Relaxed crystal structures

Ba2(BO3)Br (P-3m1), relaxed in r2SCAN:
{"group": "P-3m1", "cell": {"a": 5.527, "c": 11.089}, "sites": [["Ba", "2d", "1/3", "2/3", 0.0733], ["Ba", "2d", "1/3", "2/3", 0.7019], ["B", "2c", 0, 0, 0.1322], ["O", "6i", 0.1449, 0.8551, 0.8681], ["Br", "2d", "1/3", "2/3", 0.3874]]}

Ba8As5H (I-4), relaxed in r2SCAN:
{"group": "I-4", "cell": {"a": 9.929, "c": 9.986}, "sites": [["Ba", "8g", 0.0686, 0.3122, 0.9319], ["Ba", "8g", 0.071, 0.1795, 0.3067], ["As", "2a", 0, 0, 0], ["As", "8g", 0.1286, 0.2466, 0.6221], ["H", "2c", 0, 0.5, 0.25]]}

Ba8As5H (C2), relaxed in r2SCAN:
{"group": "C2", "cell": {"a": 13.982, "b": 9.995, "c": 9.922, "beta": 134.66}, "sites": [["Ba", "4c", 0.0645, 0, 0.3773], ["Ba", "4c", 0.0754, 0.6287, 0.2513], ["Ba", "4c", 0.1817, 0.2429, 0.1137], ["Ba", "4c", 0.1887, 0.3642, 0.7605], ["As", "2a", 0, 0.9378, 0], ["As", "4c", 0.1274, 0.3137, 0.3776], ["As", "4c", 0.242, 0.5584, 0.1109], ["H", "2b", 0, 0.7336, 0.5]]}

Ba3SrI8 (I4/mmm), relaxed in r2SCAN:
{"group": "I4/mmm", "cell": {"a": 8.255, "c": 16.504}, "sites": [["Ba", "2a", 0, 0, 0], ["Ba", "4d", 0, 0.5, 0.25], ["Sr", "2b", 0, 0, 0.5], ["I", "16m", 0.2459, 0.2459, 0.3769]]}

Ba3SrI8 (Pm), relaxed in r2SCAN:
{"group": "Pm", "cell": {"a": 8.966, "b": 5.33, "c": 10.694, "beta": 87.49}, "sites": [["Sr", "1a", 0.2366, 0, 0.1215], ["Ba", "1b", 0.272, 0.5, 0.6374], ["Ba", "1b", 0.7531, 0.5, 0.9094], ["Ba", "1a", 0.7709, 0, 0.4067], ["I", "1a", 0.1744, 0, 0.4324], ["I", "1b", 0.3558, 0.5, 0.9588], ["I", "1b", 0.8842, 0.5, 0.5984], ["I", "1a", 0.6314, 0, 0.1013], ["I", "1a", 0.0325, 0, 0.8599], ["I", "1b", 0.5174, 0.5, 0.376], ["I", "1b", 0.9791, 0.5, 0.1869], ["I", "1a", 0.5393, 0, 0.6994]]}

Ba2(CN2)Cl2 (C2/m), relaxed in r2SCAN:
{"group": "C2/m", "cell": {"a": 10.022, "b": 4.59, "c": 7.647, "beta": 97.15}, "sites": [["Ba", "4i", 0.322, 0, 0.2281], ["C", "2a", 0, 0, 0], ["N", "4i", 0.1119, 0, 0.9492], ["Cl", "4i", 0.3656, 0, 0.6498]]}
